Relaxed structures from a DFT study of OH adsorbed on bare Mo(110)

They can include metastable forms and reference structures, such as a clean host or a free molecule. Learned potentials proposed many of the starting structures, and made any amorphous part.

A slab (HMo64O), relaxed in r2SCAN+rVV10 with the first 32 atoms held:
66
Lattice="10.8912 0 0 -3.6304 10.2683 0 0 0 24" pbc="T T F"
Mo 0.908 1.284 5
Mo 3.63 1.284 5
Mo 6.353 1.284 5
Mo 9.076 1.284 5
Mo 0 3.851 5
Mo 2.723 3.851 5
Mo 5.446 3.851 5
Mo 8.168 3.851 5
Mo -0.908 6.418 5
Mo 1.815 6.418 5
Mo 4.538 6.418 5
Mo 7.261 6.418 5
Mo -1.815 8.985 5
Mo 0.908 8.985 5
Mo 3.63 8.985 5
Mo 6.353 8.985 5
Mo 0 0 7.223
Mo 2.723 0 7.223
Mo 5.446 0 7.223
Mo 8.168 0 7.223
Mo -0.908 2.567 7.223
Mo 1.815 2.567 7.223
Mo 4.538 2.567 7.223
Mo 7.261 2.567 7.223
Mo -1.815 5.134 7.223
Mo 0.908 5.134 7.223
Mo 3.63 5.134 7.223
Mo 6.353 5.134 7.223
Mo -2.723 7.701 7.223
Mo 0 7.701 7.223
Mo 2.723 7.701 7.223
Mo 5.446 7.701 7.223
Mo 6.351 1.281 9.45
Mo 2.725 3.835 9.439
Mo 8.169 3.85 9.447
Mo -0.906 6.421 9.45
Mo 0.903 8.988 9.439
Mo 6.369 8.987 9.439
Mo 0.907 1.284 9.455
Mo 3.63 1.282 9.453
Mo 9.077 1.281 9.454
Mo 0.002 3.85 9.454
Mo 5.442 3.848 9.456
Mo 1.824 6.414 9.466
Mo 4.537 6.418 9.472
Mo 7.262 6.422 9.456
Mo -1.814 8.986 9.453
Mo 3.637 8.977 9.466
Mo 8.173 0.011 11.575
Mo -0.893 2.557 11.584
Mo 1.823 2.573 11.586
Mo 4.529 2.601 11.588
Mo 7.261 2.558 11.591
Mo -1.807 5.136 11.591
Mo 0.899 5.126 11.575
Mo 3.66 5.108 11.635
Mo 6.438 5.074 11.583
Mo 0.018 7.689 11.586
Mo 5.48 7.681 11.636
Mo 8.132 7.698 11.588
Mo 2.649 7.753 11.615
Mo -0.902 10.264 11.577
Mo 1.833 10.255 11.586
Mo 7.257 10.258 11.586
O 3.971 6.817 13.018
H 3.904 6.864 13.977

A slab (HMo64O), relaxed in r2SCAN+rVV10 with the first 32 atoms held:
66
Lattice="10.8912 0 0 -3.6304 10.2683 0 0 0 24" pbc="T T F"
Mo 0.908 1.284 5
Mo 3.63 1.284 5
Mo 6.353 1.284 5
Mo 9.076 1.284 5
Mo 0 3.851 5
Mo 2.723 3.851 5
Mo 5.446 3.851 5
Mo 8.168 3.851 5
Mo -0.908 6.418 5
Mo 1.815 6.418 5
Mo 4.538 6.418 5
Mo 7.261 6.418 5
Mo -1.815 8.985 5
Mo 0.908 8.985 5
Mo 3.63 8.985 5
Mo 6.353 8.985 5
Mo 0 0 7.223
Mo 2.723 0 7.223
Mo 5.446 0 7.223
Mo 8.168 0 7.223
Mo -0.908 2.567 7.223
Mo 1.815 2.567 7.223
Mo 4.538 2.567 7.223
Mo 7.261 2.567 7.223
Mo -1.815 5.134 7.223
Mo 0.908 5.134 7.223
Mo 3.63 5.134 7.223
Mo 6.353 5.134 7.223
Mo -2.723 7.701 7.223
Mo 0 7.701 7.223
Mo 2.723 7.701 7.223
Mo 5.446 7.701 7.223
Mo 3.632 1.287 9.45
Mo -0.016 3.847 9.439
Mo 5.45 3.847 9.439
Mo 7.259 6.414 9.45
Mo -1.816 8.985 9.447
Mo 3.627 9 9.44
Mo 0.906 1.285 9.455
Mo 6.354 1.285 9.453
Mo 9.076 1.283 9.455
Mo 8.168 3.849 9.453
Mo 2.716 3.858 9.466
Mo -0.909 6.413 9.456
Mo 1.817 6.416 9.472
Mo 4.529 6.421 9.465
Mo 0.912 8.986 9.455
Mo 6.35 8.985 9.455
Mo 2.722 0.008 11.591
Mo 10.876 0.009 11.584
Mo -0.905 2.575 11.585
Mo 1.811 2.555 11.575
Mo 4.519 2.581 11.587
Mo 7.255 2.57 11.576
Mo -1.779 5.138 11.588
Mo 3.703 5.082 11.615
Mo 6.336 5.146 11.586
Mo 0.874 5.155 11.637
Mo 2.69 7.725 11.635
Mo 5.453 7.708 11.574
Mo 8.162 7.698 11.592
Mo -0.085 7.761 11.583
Mo 1.826 10.232 11.588
Mo 4.529 10.261 11.588
O 2.385 6.015 13.02
H 2.454 5.975 13.98

A slab (HMo64O), relaxed in rev-vdW-DF2 with the first 32 atoms held:
66
Lattice="10.9054 0 0 -3.6351 10.2817 0 0 0 24.0312" pbc="T T F"
Mo 0.909 1.286 5.007
Mo 3.635 1.286 5.007
Mo 6.361 1.286 5.007
Mo 9.088 1.286 5.007
Mo 0 3.856 5.007
Mo 2.727 3.856 5.007
Mo 5.453 3.856 5.007
Mo 8.179 3.856 5.007
Mo -0.909 6.426 5.007
Mo 1.817 6.426 5.007
Mo 4.544 6.426 5.007
Mo 7.27 6.426 5.007
Mo -1.817 8.997 5.007
Mo 0.909 8.997 5.007
Mo 3.635 8.997 5.007
Mo 6.361 8.997 5.007
Mo 0 0 7.232
Mo 2.727 0 7.232
Mo 5.453 0 7.232
Mo 8.179 0 7.232
Mo -0.909 2.57 7.232
Mo 1.817 2.57 7.232
Mo 4.544 2.57 7.232
Mo 7.27 2.57 7.232
Mo -1.817 5.141 7.232
Mo 0.909 5.141 7.232
Mo 3.635 5.141 7.232
Mo 6.361 5.141 7.232
Mo -2.727 7.711 7.232
Mo 0 7.711 7.232
Mo 2.727 7.711 7.232
Mo 5.453 7.711 7.232
Mo 5.457 3.852 9.449
Mo 3.632 9.012 9.45
Mo 0.908 1.288 9.465
Mo 3.638 1.288 9.46
Mo 6.362 1.286 9.463
Mo 9.089 1.284 9.467
Mo -0.016 3.853 9.45
Mo 2.719 3.863 9.478
Mo 8.178 3.854 9.463
Mo -0.909 6.42 9.466
Mo 1.82 6.424 9.482
Mo 4.534 6.43 9.477
Mo 7.269 6.423 9.46
Mo -1.819 8.997 9.457
Mo 0.914 8.999 9.466
Mo 6.359 8.997 9.465
Mo 2.724 0.009 11.605
Mo 10.893 0.009 11.597
Mo -0.905 2.579 11.6
Mo 1.81 2.56 11.588
Mo 4.529 2.579 11.6
Mo 7.263 2.575 11.589
Mo -1.782 5.144 11.601
Mo 3.714 5.085 11.627
Mo 0.875 5.168 11.649
Mo 6.348 5.151 11.6
Mo 2.689 7.733 11.649
Mo 5.46 7.722 11.588
Mo 8.169 7.71 11.605
Mo -0.085 7.771 11.594
Mo 1.827 10.248 11.601
Mo 4.537 10.274 11.6
O 2.402 6.013 13.041
H 2.475 5.963 14.012

A slab (HMo64O), relaxed in vdW-DF2 with the first 32 atoms held:
66
Lattice="11.1831 0 0 -3.7277 10.5435 0 0 0 24.6432" pbc="T T F"
Mo 0.932 1.318 5.134
Mo 3.727 1.318 5.134
Mo 6.523 1.318 5.134
Mo 9.319 1.318 5.134
Mo 0 3.954 5.134
Mo 2.796 3.954 5.134
Mo 5.592 3.954 5.134
Mo 8.387 3.954 5.134
Mo -0.932 6.59 5.134
Mo 1.864 6.59 5.134
Mo 4.66 6.59 5.134
Mo 7.456 6.59 5.134
Mo -1.864 9.226 5.134
Mo 0.932 9.226 5.134
Mo 3.727 9.226 5.134
Mo 6.523 9.226 5.134
Mo 0 0 7.417
Mo 2.796 0 7.417
Mo 5.592 0 7.417
Mo 8.387 0 7.417
Mo -0.932 2.636 7.417
Mo 1.864 2.636 7.417
Mo 4.66 2.636 7.417
Mo 7.456 2.636 7.417
Mo -1.864 5.272 7.417
Mo 0.932 5.272 7.417
Mo 3.727 5.272 7.417
Mo 6.523 5.272 7.417
Mo -2.796 7.907 7.417
Mo 0 7.907 7.417
Mo 2.796 7.907 7.417
Mo 5.592 7.907 7.417
Mo 0.93 1.321 9.71
Mo 3.732 1.32 9.706
Mo 6.524 1.32 9.707
Mo 9.321 1.316 9.71
Mo 5.597 3.95 9.688
Mo -0.016 3.954 9.696
Mo 2.788 3.963 9.726
Mo 8.386 3.953 9.707
Mo -0.934 6.585 9.709
Mo 1.866 6.588 9.731
Mo 4.648 6.593 9.725
Mo 7.455 6.585 9.706
Mo -1.866 9.227 9.7
Mo 0.935 9.229 9.708
Mo 3.722 9.241 9.696
Mo 6.52 9.226 9.71
Mo 2.793 0.01 11.902
Mo 11.167 0.011 11.895
Mo -0.928 2.639 11.898
Mo 1.85 2.62 11.882
Mo 4.643 2.649 11.9
Mo 7.443 2.645 11.883
Mo 3.835 5.196 11.931
Mo -1.816 5.271 11.9
Mo 6.505 5.282 11.9
Mo 5.601 7.926 11.882
Mo 8.377 7.906 11.902
Mo -0.094 7.974 11.892
Mo 1.881 10.499 11.9
Mo 4.657 10.538 11.898
Mo 0.872 5.3 11.952
Mo 2.749 7.954 11.951
O 2.477 6.157 13.361
H 2.538 6.115 14.329

A slab (HMo64O), relaxed in RPBE with the first 32 atoms held:
66
Lattice="10.9969 0 0 -3.6656 10.3679 0 0 0 24.2328" pbc="T T F"
Mo 0.917 1.297 5.049
Mo 3.665 1.297 5.049
Mo 6.415 1.297 5.049
Mo 9.164 1.297 5.049
Mo 0 3.888 5.049
Mo 2.749 3.888 5.049
Mo 5.499 3.888 5.049
Mo 8.247 3.888 5.049
Mo -0.917 6.48 5.049
Mo 1.833 6.48 5.049
Mo 4.582 6.48 5.049
Mo 7.331 6.48 5.049
Mo -1.833 9.072 5.049
Mo 0.917 9.072 5.049
Mo 3.665 9.072 5.049
Mo 6.415 9.072 5.049
Mo 0 0 7.293
Mo 2.749 0 7.293
Mo 5.499 0 7.293
Mo 8.247 0 7.293
Mo -0.917 2.592 7.293
Mo 1.833 2.592 7.293
Mo 4.582 2.592 7.293
Mo 7.331 2.592 7.293
Mo -1.833 5.184 7.293
Mo 0.917 5.184 7.293
Mo 3.665 5.184 7.293
Mo 6.415 5.184 7.293
Mo -2.749 7.776 7.293
Mo 0 7.776 7.293
Mo 2.749 7.776 7.293
Mo 5.499 7.776 7.293
Mo 0.915 1.298 9.548
Mo 3.669 1.299 9.543
Mo 6.416 1.297 9.547
Mo 9.165 1.295 9.549
Mo -0.016 3.886 9.533
Mo 5.501 3.886 9.533
Mo 8.247 3.887 9.547
Mo -0.918 6.475 9.548
Mo 7.329 6.476 9.543
Mo -1.834 9.073 9.54
Mo 0.92 9.075 9.548
Mo 3.662 9.087 9.533
Mo 6.412 9.072 9.548
Mo 2.742 3.896 9.561
Mo 1.834 6.479 9.568
Mo 4.572 6.484 9.561
Mo 2.748 0.008 11.699
Mo 10.984 0.009 11.692
Mo -0.913 2.598 11.694
Mo 1.825 2.578 11.681
Mo 4.566 2.606 11.694
Mo 7.324 2.597 11.684
Mo 3.742 5.13 11.728
Mo -1.793 5.188 11.695
Mo 0.881 5.209 11.743
Mo 6.396 5.194 11.694
Mo -0.083 7.835 11.689
Mo 2.713 7.801 11.742
Mo 5.509 7.788 11.681
Mo 8.24 7.774 11.699
Mo 1.843 10.33 11.695
Mo 4.577 10.362 11.694
O 2.429 6.059 13.172
H 2.525 5.992 14.136
